Relaxed structures: I4/mmm Bi2O2Se(112) on P21/c Ba3P14(011)

3 cells of Bi2O2Se(112) on 1 of Ba3P14(011), with [11-1] along [100]; the film is strained by −0.5% and −2.5% in the plane and +1.6% along its normal. The learned potential PET-MAD placed the film on the substrate, for up to three pairs of terminations. DFT then relaxed up to 6 Å on each side of the interface, with the rest of the substrate held and the rest of the film rigid, and the same atoms of each slab alone.

The strained slab of I4/mmm Bi2O2Se(112) alone (54 Bi, 54 O and 27 Se atoms), relaxed in r2SCAN+rVV10:
135
Lattice="6.5364 0 0 -0.0787 16.3874 0 0 0 34.56" pbc="T T F"
Bi 0.861 0.561 6.817
Bi 0.835 6.024 6.817
Bi 0.809 11.487 6.817
O 5.718 1.863 7.193
Se 2.3 3.281 7.206
O 5.702 4.699 7.198
O 5.691 7.325 7.195
Se 2.274 8.745 7.206
O 5.676 10.162 7.197
O 5.666 12.789 7.193
Se 2.248 14.207 7.206
O 5.649 15.623 7.197
Bi 4.095 0.543 7.895
Bi 4.068 6.005 7.896
Bi 4.042 11.468 7.896
Bi 6.259 3.285 8.774
Bi 6.232 8.749 8.774
Bi 6.206 14.21 8.774
Se 1.27 0.548 9.573
Se 1.243 6.01 9.573
Se 1.218 11.473 9.573
O 4.508 1.881 9.655
O 4.497 4.676 9.655
O 4.482 7.345 9.655
O 4.47 10.139 9.655
O 4.455 12.807 9.656
O 4.444 15.602 9.655
Bi 2.857 3.274 10.36
Bi 2.831 8.736 10.36
Bi 2.804 14.199 10.36
Bi 5.105 0.551 11.422
Bi 5.078 6.013 11.422
Bi 5.052 11.476 11.422
O 3.448 1.92 12.182
Se 0.171 3.281 12.188
O 3.428 4.638 12.185
O 3.422 7.383 12.182
Se 0.145 8.744 12.188
O 3.402 10.1 12.185
O 3.395 12.845 12.182
Se 0.119 14.206 12.188
O 3.375 15.562 12.185
Bi 1.745 0.544 12.973
Bi 1.719 6.007 12.973
Bi 1.692 11.469 12.973
Bi 4.037 3.273 13.936
Bi 4.011 8.736 13.936
Bi 3.985 14.198 13.936
Se 5.622 0.55 14.732
O 2.343 1.906 14.729
O 2.336 4.651 14.727
Se 5.596 6.012 14.732
O 2.316 7.369 14.729
O 2.31 10.114 14.727
Se 5.57 11.475 14.732
O 2.29 12.831 14.729
O 2.284 15.576 14.727
Bi 0.633 3.276 15.518
Bi 0.607 8.738 15.518
Bi 0.581 14.201 15.518
Bi 2.952 0.542 16.48
Bi 2.926 6.005 16.48
Bi 2.9 11.467 16.48
O 1.251 1.92 17.272
Se 4.511 3.281 17.277
O 1.231 4.638 17.274
O 1.225 7.383 17.272
Se 4.485 8.744 17.277
O 1.205 10.1 17.274
O 1.199 12.845 17.272
Se 4.458 14.206 17.277
O 1.179 15.562 17.274
Bi 6.085 0.544 18.062
Bi 6.058 6.007 18.062
Bi 6.032 11.469 18.062
Bi 1.841 3.273 19.025
Bi 1.814 8.736 19.025
Bi 1.788 14.198 19.025
Se 3.426 0.55 19.821
O 0.146 1.906 19.819
O 0.14 4.651 19.816
Se 3.4 6.012 19.821
O 0.12 7.369 19.819
O 0.114 10.114 19.816
Se 3.373 11.475 19.821
O 0.093 12.831 19.819
O 0.087 15.576 19.816
Bi 4.973 3.276 20.607
Bi 4.947 8.738 20.607
Bi 4.921 14.201 20.607
Bi 0.756 0.542 21.569
Bi 0.729 6.005 21.569
Bi 0.703 11.467 21.569
O 5.591 1.92 22.361
Se 2.314 3.281 22.366
O 5.571 4.638 22.363
O 5.565 7.383 22.361
Se 2.288 8.744 22.366
O 5.545 10.1 22.363
O 5.538 12.845 22.361
Se 2.262 14.206 22.366
O 5.519 15.562 22.363
Bi 3.888 0.544 23.151
Bi 3.862 6.007 23.151
Bi 3.836 11.469 23.151
Bi 6.153 3.283 24.162
Bi 6.127 8.746 24.162
Bi 6.1 14.208 24.162
O 4.517 1.885 24.897
O 4.505 4.676 24.896
O 4.49 7.348 24.897
O 4.479 10.139 24.896
O 4.464 12.81 24.897
O 4.453 15.601 24.896
Se 1.243 0.548 24.954
Se 1.217 6.011 24.954
Se 1.19 11.473 24.954
Bi 2.745 3.273 25.766
Bi 2.719 8.735 25.766
Bi 2.693 14.198 25.766
Bi 4.939 0.553 26.668
Bi 4.912 6.016 26.668
Bi 4.886 11.478 26.668
O 3.303 1.855 27.347
Se 0.187 3.276 27.345
O 3.277 7.317 27.347
Se 0.161 8.739 27.345
O 3.251 12.78 27.347
Se 0.135 14.201 27.345
O 3.292 4.696 27.352
O 3.265 10.159 27.352
O 3.239 15.621 27.352
Bi 1.622 0.532 27.716
Bi 1.596 5.994 27.716
Bi 1.57 11.457 27.716
